Relaxed structures from a DFT study of interstitial O in amorphous In-Ga-Zn oxide (In:Ga:Zn = 3:1:1)

They can include metastable forms and reference structures, such as a clean host or a free molecule. Learned potentials proposed many of the starting structures, and made any amorphous part.

A periodic cell (Ga14In42O99Zn14), relaxed in r2SCAN:
169
Lattice="12.9744 0 0 0 12.9744 0 0 0 12.9744" pbc="T T T"
Ga 11.975 4.218 0.004
O 9.095 6.722 0.041
O 2.951 7.827 0.161
O 1.58 0.792 0.292
In 3.329 1.99 0.533
In 1.03 6.854 0.482
O 4.584 0.382 0.606
O 11.866 2.391 0.637
O 10.106 4.234 0.605
O 8.002 1.537 0.705
O 5.152 3.232 0.675
In 10.443 11.725 0.808
O 0.305 4.955 1.054
O 12.345 10.674 1.138
O 5.916 7.455 1.228
In 0.988 12.06 1.223
In 9.903 2.199 1.331
Zn 5.077 5.24 1.334
In 6.242 9.604 1.448
O 2.436 10.661 1.444
O 11.748 7.316 1.539
Zn 9.015 5.472 1.631
In 6.929 2.943 1.825
O 7.019 5.041 1.813
Zn 3.551 7.596 2.087
O 3.458 5.652 2.242
O 9.451 10.468 2.156
O 10.252 0.268 2.272
O 6.726 11.581 2.289
O 1.358 7.728 2.397
O 2.83 2.264 2.501
In 12.698 9.055 2.51
In 5.271 12.953 2.451
Zn 12.174 5.648 2.563
O 4.379 9.252 2.717
O 8.8 3.044 2.918
Zn 6.939 6.862 2.882
O 8.974 6.73 3.079
O 0.449 12.81 3.13
O 5.861 1.791 3.218
Ga 3.054 10.464 3.233
In 2.482 4.12 3.259
O 7.112 8.934 3.275
In 8.558 12.033 3.261
O 3.557 12.295 3.449
In 9.217 8.887 3.587
Zn 11.598 0.395 3.684
O 11.088 4.701 3.848
O 0.728 5.104 3.817
In 2.086 0.891 3.92
O 1.256 10.072 3.864
O 11.329 8.764 4.018
Zn 1.497 6.812 4.134
Zn 5.362 8.772 4.4
Ga 5.142 2.483 4.739
O 4.115 4.029 4.705
O 6.084 6.83 4.668
O 3.255 7.418 4.738
O 8.44 0.502 4.756
O 1.377 2.663 4.795
O 11.239 1.901 4.913
In 9.108 2.505 4.886
In 9.768 5.915 4.86
O 8.964 10.642 4.876
Ga 0.366 11.337 4.942
O 11.6 11.871 4.935
In 12.52 3.663 4.972
O 3.758 10.228 5.181
O 3.82 1.333 5.326
Zn 4.163 12.337 5.439
In 4.441 5.901 5.577
O 9.138 7.816 5.567
O 1.614 12.507 5.633
O 6.629 2.573 5.824
O 8.619 4.441 5.8
O 0.623 7.425 5.83
In 2.168 8.929 5.847
Zn 7.374 10.596 5.883
O 6.001 11.97 5.92
In 11.669 8.334 5.982
O 6.238 9.087 6.308
In 7.316 7.297 6.421
O 0.389 10.052 6.381
In 10.232 11.367 6.432
In 2.669 2.757 6.509
O 1.858 4.801 6.483
O 11.216 6.289 6.506
In 7.35 0.564 6.587
Ga 7.09 4.085 6.795
Zn 0.271 5.903 7.018
In 11.415 1.452 7.074
O 9.252 1.831 7.086
O 12.293 3.382 7.05
O 6.015 5.622 7.088
O 2.858 5.713 7.08
In 4.79 10.303 7.218
O 8.355 11.7 7.352
Ga 1.959 12.642 7.441
O 10.875 9.589 7.47
O 3.755 12.164 7.523
O 3.279 8.942 7.616
O 1.599 1.432 7.709
O 4.264 3.421 7.675
O 11.468 12.455 7.8
O 8.195 6.71 8.245
O 6.432 0.882 8.45
In 10.232 6.205 8.369
In 12.794 10.256 8.383
O 7.248 3.605 8.572
Ga 3.457 4.813 8.725
O 12.682 5.687 8.825
O 1.352 11.582 8.833
In 9.132 2.512 9.14
O 5.79 10.705 9.066
O 11.356 1.829 9.242
Ga 5.562 2.63 9.153
In 12.342 3.684 9.195
Ga 2.626 8.296 9.165
O 0.801 8.536 9.237
Zn 10.058 9.301 9.316
In 7.712 11.826 9.337
In 4.817 12.719 9.332
O 1.89 3.895 9.41
O 10.22 4.408 9.4
In 6.658 5.752 9.38
O 3.262 6.568 9.433
Zn 2.235 1.942 9.506
O 4.063 1.6 9.695
O 10.825 7.636 9.727
O 9.019 0.38 9.89
O 4.948 4.498 9.889
O 11.52 10.681 10.012
In 11.042 12.794 9.975
O 8.479 10.021 10.088
In 12.761 7.018 10.403
O 0.983 0.8 10.474
O 5.906 7.464 10.604
Ga 1.797 12.138 10.573
O 3.537 8.968 10.665
In 5.762 9.52 10.824
O 3.575 11.917 10.856
O 6.219 2.509 11.005
O 6.468 12.511 10.977
O 9.191 2.672 11.243
Ga 1.704 4.255 11.235
O 7.627 5.394 11.154
O 12.955 3.486 11.382
In 3.83 6.87 11.419
In 9.504 4.748 11.516
O 1.578 6.045 11.528
In 7.754 1.128 11.665
Ga 5.094 3.769 11.773
O 11.434 5.803 11.875
Ga 8.772 10.072 11.943
In 12.268 10.167 11.918
O 1.222 10.971 11.897
O 3.12 3.369 11.96
O 11.7 12.594 12.063
In 12.908 1.39 12.159
O 12.809 8.151 12.191
Zn 5.016 12.198 12.218
O 5.075 5.555 12.38
O 10.385 9.257 12.408
O 8.933 11.825 12.402
In 7.024 6.914 12.473
O 7.288 9.147 12.471
In 2.937 9.865 12.539
O 4.99 10.29 12.719
Ga 10.814 7.44 12.879

A periodic cell (Ga14In42O99Zn14), relaxed in HSE06:
169
Lattice="12.9744 0 0 0 12.9744 0 0 0 12.9744" pbc="T T T"
O 9.087 6.757 0.056
O 2.922 7.816 0.175
O 1.553 0.799 0.325
In 3.317 1.99 0.545
In 0.987 6.865 0.467
O 4.555 0.374 0.61
O 11.827 2.387 0.588
O 10.085 4.236 0.588
O 7.999 1.577 0.672
O 5.144 3.229 0.674
In 10.447 11.711 0.829
O 0.267 4.97 1.032
O 12.354 10.679 1.14
O 5.981 7.459 1.197
In 9.892 2.195 1.325
Zn 5.096 5.265 1.317
In 0.993 12.065 1.251
In 6.231 9.595 1.439
O 11.749 7.332 1.524
O 2.433 10.669 1.453
Zn 8.985 5.487 1.613
In 6.919 2.938 1.824
O 7.011 5.02 1.858
Zn 3.461 7.589 2.139
O 9.483 10.468 2.199
O 10.252 0.264 2.269
O 3.49 5.645 2.271
O 6.725 11.581 2.288
O 1.316 7.705 2.403
In 5.27 12.946 2.437
O 2.812 2.265 2.504
In 12.681 9.057 2.518
Zn 12.176 5.643 2.559
O 4.365 9.236 2.707
O 8.798 3.008 2.913
Zn 6.949 6.873 2.883
O 8.981 6.73 3.089
O 0.466 12.819 3.143
O 5.849 1.782 3.204
Ga 3.058 10.462 3.24
In 2.51 4.116 3.264
O 7.116 8.952 3.261
In 8.552 12.011 3.276
O 3.577 12.287 3.459
In 9.212 8.882 3.609
Zn 11.598 0.373 3.693
O 0.748 5.063 3.806
In 2.099 0.89 3.934
O 11.113 4.723 3.881
O 1.256 10.069 3.859
O 11.329 8.739 4.029
Zn 1.448 6.791 4.158
Zn 5.379 8.805 4.395
Ga 5.147 2.471 4.734
O 4.127 4.021 4.704
O 6.056 6.865 4.661
O 3.213 7.39 4.739
O 8.435 0.492 4.756
O 1.386 2.648 4.815
O 11.231 1.897 4.915
In 9.103 2.489 4.874
In 9.76 5.906 4.866
O 8.97 10.637 4.897
O 11.624 11.849 4.945
In 12.53 3.637 4.964
Ga 0.39 11.327 4.957
O 3.773 10.199 5.182
O 3.825 1.332 5.325
Zn 4.174 12.33 5.449
In 4.439 5.898 5.549
O 9.108 7.792 5.567
O 1.637 12.498 5.636
O 6.626 2.557 5.822
O 8.612 4.421 5.771
O 0.613 7.422 5.855
In 2.187 8.907 5.857
Zn 7.394 10.601 5.935
O 6.009 11.966 5.942
In 11.674 8.322 5.986
O 6.249 9.093 6.334
In 7.29 7.292 6.413
O 0.438 10.046 6.391
In 10.248 11.371 6.434
In 2.679 2.756 6.514
O 1.879 4.805 6.515
O 11.193 6.304 6.529
In 7.355 0.559 6.589
Ga 7.09 4.075 6.78
O 12.295 3.38 7.043
O 6.014 5.608 7.043
Zn 0.264 5.891 7.04
In 11.386 1.474 7.076
O 9.242 1.845 7.083
O 2.882 5.69 7.068
In 4.797 10.294 7.233
O 10.917 9.603 7.449
O 8.377 11.716 7.366
Ga 1.975 12.639 7.443
O 3.765 12.141 7.531
O 3.286 8.94 7.628
O 1.643 1.426 7.715
O 4.263 3.414 7.681
O 11.44 12.492 7.789
O 8.161 6.693 8.228
O 6.448 0.873 8.448
In 10.189 6.21 8.365
In 12.837 10.227 8.383
O 7.243 3.607 8.558
Ga 3.461 4.812 8.726
O 12.705 5.665 8.85
O 1.345 11.596 8.831
In 9.124 2.517 9.125
Ga 5.562 2.642 9.149
O 5.798 10.704 9.082
O 11.351 1.836 9.241
In 12.313 3.686 9.195
Ga 2.636 8.281 9.174
O 0.814 8.515 9.233
Zn 10.101 9.324 9.308
In 7.716 11.845 9.345
In 4.832 12.725 9.32
O 1.917 3.894 9.424
O 10.21 4.415 9.378
In 6.646 5.751 9.38
Zn 2.257 1.945 9.514
O 3.26 6.561 9.453
O 4.088 1.595 9.689
O 10.834 7.634 9.683
O 9.025 0.388 9.901
O 4.956 4.509 9.877
O 11.566 10.688 9.992
In 11.037 12.792 9.957
O 8.537 10.071 10.073
In 12.746 7.015 10.394
O 1.026 0.801 10.503
O 5.891 7.477 10.601
Ga 1.809 12.127 10.572
O 3.524 8.956 10.688
In 5.718 9.523 10.828
O 3.59 11.92 10.827
O 6.212 2.54 11.001
O 6.477 12.538 10.98
O 7.664 5.463 11.126
O 9.157 2.7 11.204
Ga 1.693 4.256 11.233
O 12.949 3.483 11.372
In 3.814 6.866 11.436
In 9.498 4.747 11.503
O 1.563 6.042 11.538
In 7.734 1.169 11.646
Ga 5.066 3.767 11.779
O 11.404 5.808 11.862
Ga 8.78 10.091 11.926
In 12.273 10.184 11.913
O 1.239 10.952 11.889
O 3.103 3.363 11.973
O 11.707 12.586 12.032
In 12.909 1.377 12.155
O 12.795 8.157 12.166
Zn 5.006 12.206 12.205
O 5.071 5.555 12.364
In 7.046 6.966 12.434
O 7.276 9.187 12.43
O 10.392 9.269 12.39
O 8.951 11.82 12.438
In 2.927 9.847 12.568
O 4.971 10.292 12.723
Ga 10.805 7.453 12.874
Ga 11.954 4.215 12.957

A periodic cell (Ga14In42O99Zn14, charge -1, net moment 1 μB), relaxed in r2SCAN:
169
Lattice="12.9744 0 0 0 12.9744 0 0 0 12.9744" pbc="T T T"
Ga 12.004 4.235 0.032
O 9.062 6.675 0.058
O 3.007 7.846 0.118
O 1.593 0.785 0.271
In 3.358 1.958 0.489
In 1.116 6.852 0.511
O 4.641 0.378 0.596
O 5.194 3.204 0.63
O 10.124 4.225 0.597
O 8.02 1.531 0.677
O 11.905 2.402 0.656
In 10.456 11.719 0.806
O 0.33 4.97 1.099
O 12.343 10.661 1.126
In 0.976 12.058 1.195
In 9.928 2.19 1.301
Zn 5.039 5.128 1.332
O 5.869 7.464 1.259
O 2.454 10.687 1.41
In 6.282 9.623 1.463
O 11.688 7.318 1.591
Zn 9.021 5.42 1.664
In 6.949 2.925 1.822
O 6.995 5.035 1.805
Zn 3.821 7.586 1.913
O 3.439 5.671 2.209
O 9.476 10.456 2.17
O 10.267 0.268 2.264
O 6.757 11.601 2.285
O 2.873 2.266 2.45
O 1.34 7.783 2.379
In 12.66 9.047 2.518
In 5.286 12.961 2.462
Zn 12.222 5.684 2.623
O 4.398 9.29 2.705
O 8.826 3.053 2.888
Zn 6.938 6.838 2.908
O 8.968 6.704 3.08
O 0.443 12.795 3.114
O 5.848 1.813 3.219
In 2.418 4.112 3.185
Ga 3.051 10.477 3.203
O 7.109 8.909 3.277
In 8.589 12.043 3.262
O 3.554 12.313 3.417
In 9.216 8.871 3.61
Zn 11.617 0.437 3.685
In 2.086 0.905 3.889
O 11.12 4.719 3.884
O 0.795 5.214 3.873
O 1.256 10.092 3.857
Zn 1.649 6.894 4.085
O 11.34 8.781 4.082
Zn 5.29 8.703 4.408
O 8.429 0.532 4.731
Ga 5.097 2.49 4.744
O 1.349 2.685 4.654
O 4.034 4.021 4.707
O 6.06 6.773 4.676
O 3.355 7.521 4.784
O 11.265 1.909 4.922
In 9.157 2.517 4.867
In 9.766 5.933 4.884
O 8.947 10.649 4.868
Ga 0.349 11.359 4.921
O 11.584 11.913 4.96
In 12.544 3.777 5.099
O 3.752 10.299 5.172
O 3.768 1.351 5.323
Zn 4.148 12.372 5.431
O 9.045 7.831 5.54
In 4.398 5.891 5.628
O 1.603 12.514 5.617
O 6.585 2.564 5.826
O 8.604 4.416 5.762
In 2.184 9.019 5.843
O 0.759 7.427 5.889
Zn 7.348 10.576 5.858
O 5.996 11.978 5.904
In 11.797 8.283 6.023
O 6.201 9.077 6.296
In 2.599 2.926 6.446
In 7.282 7.279 6.432
O 0.361 10.072 6.374
In 10.223 11.29 6.432
O 11.16 6.334 6.47
In 7.347 0.567 6.578
O 0.829 4.145 6.795
Ga 7.093 4.064 6.781
O 2.856 5.485 6.984
In 11.341 1.353 7.069
O 9.204 1.786 7.096
O 11.739 3.399 7.1
O 6.017 5.596 7.103
Zn 0.923 6.028 7.239
In 4.799 10.343 7.208
O 8.344 11.674 7.346
Ga 1.966 12.696 7.418
O 10.888 9.545 7.483
O 3.756 12.194 7.531
O 1.586 1.482 7.647
O 3.26 9.023 7.627
O 4.27 3.328 7.699
O 11.435 12.389 7.837
O 8.22 6.688 8.239
In 10.296 6.215 8.344
O 6.402 0.868 8.438
In 12.77 10.323 8.387
O 7.262 3.594 8.562
Ga 3.462 4.833 8.651
O 12.745 5.763 8.816
O 1.353 11.63 8.817
In 9.181 2.547 9.131
Ga 5.528 2.6 9.102
In 12.386 3.724 9.114
O 5.796 10.708 9.074
Ga 2.604 8.362 9.166
O 11.384 1.814 9.266
O 0.779 8.6 9.261
Zn 10.058 9.277 9.318
In 7.723 11.819 9.341
Zn 2.25 1.958 9.431
O 1.899 3.902 9.42
O 10.257 4.447 9.442
In 6.694 5.718 9.369
O 3.162 6.598 9.383
In 4.809 12.708 9.353
O 4.051 1.576 9.769
O 10.815 7.619 9.771
O 9.006 0.394 9.893
O 4.918 4.558 9.869
O 11.5 10.685 10.048
In 11.021 12.803 10.031
O 8.459 9.986 10.088
In 12.767 7.033 10.438
O 1.014 0.832 10.465
O 5.905 7.44 10.596
O 3.562 8.981 10.648
Ga 1.801 12.164 10.569
In 5.794 9.492 10.818
O 6.211 2.544 10.949
O 3.572 11.887 10.886
O 6.483 12.529 10.976
O 9.196 2.692 11.236
Ga 1.714 4.249 11.231
O 7.607 5.357 11.174
O 12.956 3.516 11.391
In 3.823 6.851 11.351
In 9.516 4.773 11.521
In 7.726 1.189 11.627
O 1.616 6.033 11.559
Ga 5.086 3.789 11.729
O 11.45 5.829 11.922
Ga 8.797 10.003 11.941
In 12.286 10.119 11.921
O 1.213 10.986 11.881
O 3.136 3.384 11.971
In 12.927 1.424 12.14
O 11.709 12.638 12.093
O 12.902 8.148 12.227
Zn 5.053 12.174 12.222
O 5.056 5.562 12.391
O 10.408 9.186 12.403
O 8.981 11.754 12.374
In 6.984 6.866 12.5
O 7.309 9.094 12.493
In 2.955 9.892 12.506
O 5.028 10.274 12.712
Ga 10.784 7.395 12.933

A periodic cell (Ga14In42O99Zn14, charge -1, net moment 1 μB), relaxed in HSE06:
169
Lattice="12.9744 0 0 0 12.9744 0 0 0 12.9744" pbc="T T T"
Ga 11.969 4.238 0.004
O 9.021 6.699 0.081
O 2.984 7.837 0.141
O 1.559 0.797 0.303
In 3.34 1.957 0.497
In 1.069 6.864 0.5
O 4.598 0.365 0.602
O 8.02 1.563 0.645
O 11.861 2.405 0.604
O 5.189 3.188 0.618
O 10.091 4.226 0.575
In 10.453 11.713 0.829
O 0.275 4.989 1.065
O 12.339 10.663 1.123
O 5.881 7.463 1.24
In 0.97 12.059 1.208
In 9.917 2.187 1.297
Zn 5.054 5.115 1.313
O 2.437 10.69 1.42
In 6.268 9.622 1.459
O 11.667 7.33 1.569
Zn 8.984 5.426 1.654
In 6.945 2.914 1.819
O 6.98 5.007 1.85
Zn 3.822 7.558 1.927
O 3.469 5.645 2.227
O 9.504 10.46 2.214
O 10.267 0.267 2.267
O 6.757 11.604 2.291
O 1.275 7.76 2.377
In 5.282 12.953 2.446
O 2.873 2.259 2.454
In 12.626 9.044 2.52
Zn 12.223 5.674 2.616
O 4.39 9.283 2.692
O 8.826 3.021 2.883
Zn 6.937 6.844 2.913
O 8.968 6.697 3.094
O 0.455 12.797 3.115
O 5.846 1.8 3.203
In 2.465 4.095 3.213
Ga 3.043 10.462 3.206
O 7.111 8.918 3.257
In 8.584 12.024 3.283
O 3.574 12.29 3.422
In 9.203 8.867 3.631
Zn 11.62 0.423 3.703
O 0.823 5.166 3.839
In 2.103 0.881 3.879
O 11.157 4.742 3.93
O 1.254 10.082 3.855
Zn 1.609 6.877 4.086
O 11.33 8.757 4.09
Zn 5.287 8.729 4.411
O 8.437 0.523 4.739
Ga 5.116 2.48 4.735
O 1.367 2.636 4.666
O 4.054 4.013 4.721
O 6.027 6.809 4.674
O 3.322 7.504 4.758
O 11.259 1.914 4.933
In 9.167 2.501 4.855
In 9.765 5.928 4.89
O 8.953 10.646 4.894
Ga 0.372 11.34 4.938
O 11.611 11.894 4.971
In 12.588 3.756 5.093
O 3.769 10.262 5.177
O 3.797 1.329 5.303
Zn 4.166 12.342 5.432
O 9.012 7.81 5.534
In 4.389 5.895 5.62
O 1.633 12.495 5.616
O 8.617 4.395 5.743
O 6.593 2.553 5.82
O 0.742 7.427 5.889
In 2.203 8.983 5.855
Zn 7.369 10.583 5.915
O 6.01 11.976 5.931
In 11.799 8.278 6.024
O 6.212 9.085 6.325
In 2.629 2.832 6.445
In 7.258 7.279 6.424
O 0.405 10.063 6.387
In 10.24 11.307 6.438
O 11.118 6.36 6.499
In 7.359 0.565 6.582
O 1 4.224 6.697
Ga 7.106 4.058 6.763
O 2.909 5.648 7.04
In 11.339 1.381 7.084
O 9.213 1.805 7.098
O 11.961 3.341 7.113
O 6.034 5.584 7.063
In 4.806 10.327 7.231
Zn 0.95 6.07 7.294
O 8.367 11.693 7.368
Ga 1.982 12.664 7.419
O 10.921 9.566 7.464
O 3.768 12.166 7.537
O 3.267 9.019 7.645
O 1.626 1.445 7.66
O 4.25 3.354 7.672
O 11.419 12.424 7.833
O 8.179 6.7 8.236
In 10.236 6.235 8.346
O 6.415 0.877 8.43
In 12.803 10.293 8.388
O 7.257 3.599 8.545
Ga 3.454 4.85 8.643
O 12.769 5.74 8.843
O 1.345 11.628 8.822
In 9.162 2.541 9.119
Ga 5.527 2.627 9.085
O 5.803 10.708 9.095
In 12.33 3.733 9.154
Ga 2.618 8.349 9.183
O 0.791 8.57 9.234
O 11.349 1.823 9.284
Zn 10.094 9.306 9.312
In 4.826 12.727 9.335
Zn 2.254 1.966 9.442
O 1.92 3.908 9.422
O 10.235 4.456 9.408
In 6.672 5.724 9.359
O 3.158 6.599 9.449
In 7.724 11.825 9.356
O 4.068 1.589 9.724
O 10.826 7.628 9.73
O 4.925 4.555 9.839
O 9.001 0.391 9.913
O 11.541 10.693 10.037
In 11.011 12.801 10.018
O 8.507 10.022 10.083
In 12.751 7.036 10.429
O 1.04 0.834 10.49
O 5.876 7.459 10.607
Ga 1.806 12.157 10.568
O 3.54 8.991 10.678
In 5.739 9.502 10.83
O 3.583 11.915 10.849
O 6.199 2.566 10.938
O 6.482 12.554 10.976
O 7.628 5.429 11.139
O 9.149 2.721 11.196
Ga 1.706 4.255 11.221
O 12.946 3.517 11.376
In 3.806 6.855 11.392
In 9.491 4.77 11.505
In 7.701 1.223 11.608
O 1.596 6.025 11.583
Ga 5.056 3.779 11.722
O 11.398 5.84 11.902
Ga 8.797 10.007 11.934
In 12.286 10.128 11.922
O 1.224 10.98 11.883
O 3.118 3.37 11.971
In 12.92 1.414 12.135
O 11.703 12.636 12.071
O 12.918 8.164 12.191
Zn 5.033 12.186 12.205
O 5.056 5.551 12.372
O 10.408 9.178 12.379
O 8.989 11.735 12.415
In 6.976 6.905 12.47
O 7.286 9.125 12.471
In 2.936 9.874 12.54
O 5.001 10.284 12.72
Ga 10.741 7.394 12.933

A periodic cell (Ga14In42O99Zn14, charge -1, net moment 1 μB), relaxed in HSE06:
169
Lattice="12.9744 0 0 0 12.9744 0 0 0 12.9744" pbc="T T T"
Ga 11.917 4.295 0.071
O 2.924 7.856 0.153
O 1.558 0.745 0.303
In 3.333 1.886 0.54
O 10.029 4.215 0.519
In 1.038 6.936 0.526
O 4.654 0.329 0.646
O 8.033 1.571 0.59
O 5.133 3.137 0.579
In 10.442 11.732 0.743
O 11.879 2.457 0.757
O 12.278 10.672 1
O 0.147 5.147 1.135
O 5.866 7.446 1.207
In 0.966 11.975 1.172
In 9.905 2.193 1.313
Zn 4.91 5.012 1.283
O 11.271 7.395 1.422
In 6.296 9.582 1.382
O 2.528 10.73 1.373
Zn 8.922 5.424 1.607
In 6.922 2.9 1.748
O 6.862 4.977 1.762
Zn 3.918 7.553 1.847
O 3.346 5.699 2.137
O 6.951 11.546 2.232
O 10.268 0.21 2.251
O 9.862 10.259 2.318
O 2.725 2.37 2.432
O 0.689 7.794 2.432
In 5.461 12.883 2.445
In 11.937 9.105 2.483
O 4.449 9.267 2.637
Zn 12.113 6.01 2.671
O 8.778 3.01 2.863
Zn 6.775 6.738 2.915
O 5.865 1.787 3.147
O 8.732 6.575 3.111
Ga 3.177 10.512 3.124
O 0.477 12.767 3.066
O 7.09 8.925 3.225
In 2.424 4.21 3.285
In 8.741 11.914 3.307
O 3.723 12.309 3.411
Zn 11.673 0.489 3.629
In 9.09 8.7 3.682
In 2.143 0.94 3.833
O 11.119 4.73 3.797
O 0.806 5.26 4.025
O 11.089 7.778 3.985
O 1.627 10.083 3.998
Zn 1.383 7.104 4.086
Zn 5.383 8.834 4.412
O 4.19 4.081 4.548
O 12.014 10.071 4.489
O 8.523 0.469 4.719
Ga 5.155 2.509 4.667
O 5.893 6.879 4.686
In 9.134 2.498 4.834
O 1.416 2.749 4.788
In 9.783 5.911 4.829
O 3.143 7.408 4.817
Ga 0.485 11.349 4.836
O 11.264 1.988 4.859
O 9.057 10.562 4.913
In 12.532 3.788 4.983
O 11.727 12.2 5.127
O 4.074 10.192 5.203
O 3.853 1.374 5.261
Zn 4.226 12.36 5.432
O 1.742 12.63 5.429
In 4.242 5.863 5.627
O 8.97 7.734 5.617
O 8.589 4.408 5.741
O 6.633 2.526 5.767
In 2.298 9.11 5.817
In 11.613 8.231 5.923
O 6.1 12.008 5.883
O 0.661 7.671 6.02
Zn 7.461 10.604 5.961
In 7.175 7.207 6.42
O 6.38 9.099 6.432
In 10.324 11.371 6.441
In 2.637 2.67 6.502
O 11.127 6.249 6.504
In 7.402 0.564 6.554
O 0.944 10.616 6.626
Ga 7.064 4.043 6.732
O 2.535 5.095 6.878
In 11.484 1.438 7.01
O 9.29 1.825 7.037
O 12.429 3.314 7.015
O 5.895 5.527 7.02
Zn 0.887 6.143 7.204
In 4.878 10.271 7.22
Ga 1.893 12.387 7.305
O 11.065 9.615 7.401
O 8.442 11.724 7.362
O 3.748 12.059 7.479
O 1.613 1.248 7.627
O 3.384 8.882 7.599
O 4.251 3.28 7.667
O 11.468 12.494 7.848
O 8.06 6.583 8.226
In 10.11 6.215 8.277
O 6.393 0.799 8.408
In 12.894 10.276 8.402
O 7.193 3.543 8.503
Ga 3.32 4.715 8.614
O 12.865 5.703 8.782
In 9.177 2.525 9.048
O 1.389 11.625 8.968
Ga 5.49 2.523 9.058
In 12.351 3.739 9.108
Ga 2.615 8.301 9.106
O 5.788 10.685 9.116
O 11.36 1.892 9.18
O 0.8 8.522 9.198
O 10.236 4.447 9.333
In 6.544 5.626 9.335
O 3.092 6.506 9.279
Zn 10.163 9.349 9.283
In 7.713 11.852 9.329
In 4.75 12.637 9.312
Zn 2.156 1.813 9.412
O 1.807 3.77 9.42
O 10.823 7.614 9.595
O 3.999 1.499 9.673
O 4.789 4.492 9.839
O 9.031 0.383 9.896
O 8.531 10.042 9.996
O 11.576 10.708 10.02
In 11.08 12.861 9.961
In 12.718 6.994 10.364
O 0.918 0.832 10.55
O 5.78 7.371 10.558
O 3.495 8.897 10.647
Ga 1.777 12.197 10.663
In 5.71 9.419 10.796
O 6.127 2.518 10.902
O 3.559 11.883 10.931
O 6.482 12.557 10.956
O 9.129 2.708 11.116
O 7.502 5.283 11.098
Ga 1.658 4.174 11.242
In 3.679 6.779 11.32
In 9.421 4.738 11.445
O 12.882 3.529 11.462
In 7.687 1.234 11.554
O 1.624 5.96 11.584
Ga 4.965 3.722 11.681
O 11.322 5.835 11.804
Ga 8.749 9.957 11.842
In 12.286 10.043 11.874
O 1.183 10.985 11.94
O 3.06 3.261 11.961
O 12.969 8.125 12.095
O 11.569 12.774 12.055
In 12.88 1.456 12.242
O 10.365 9.112 12.177
Zn 5.067 12.177 12.211
O 4.933 5.508 12.351
In 6.848 6.781 12.416
O 7.263 9.027 12.376
In 2.943 9.884 12.489
O 8.855 11.621 12.517
O 5.021 10.248 12.675
Ga 10.559 7.344 12.753
O 8.881 6.593 12.925
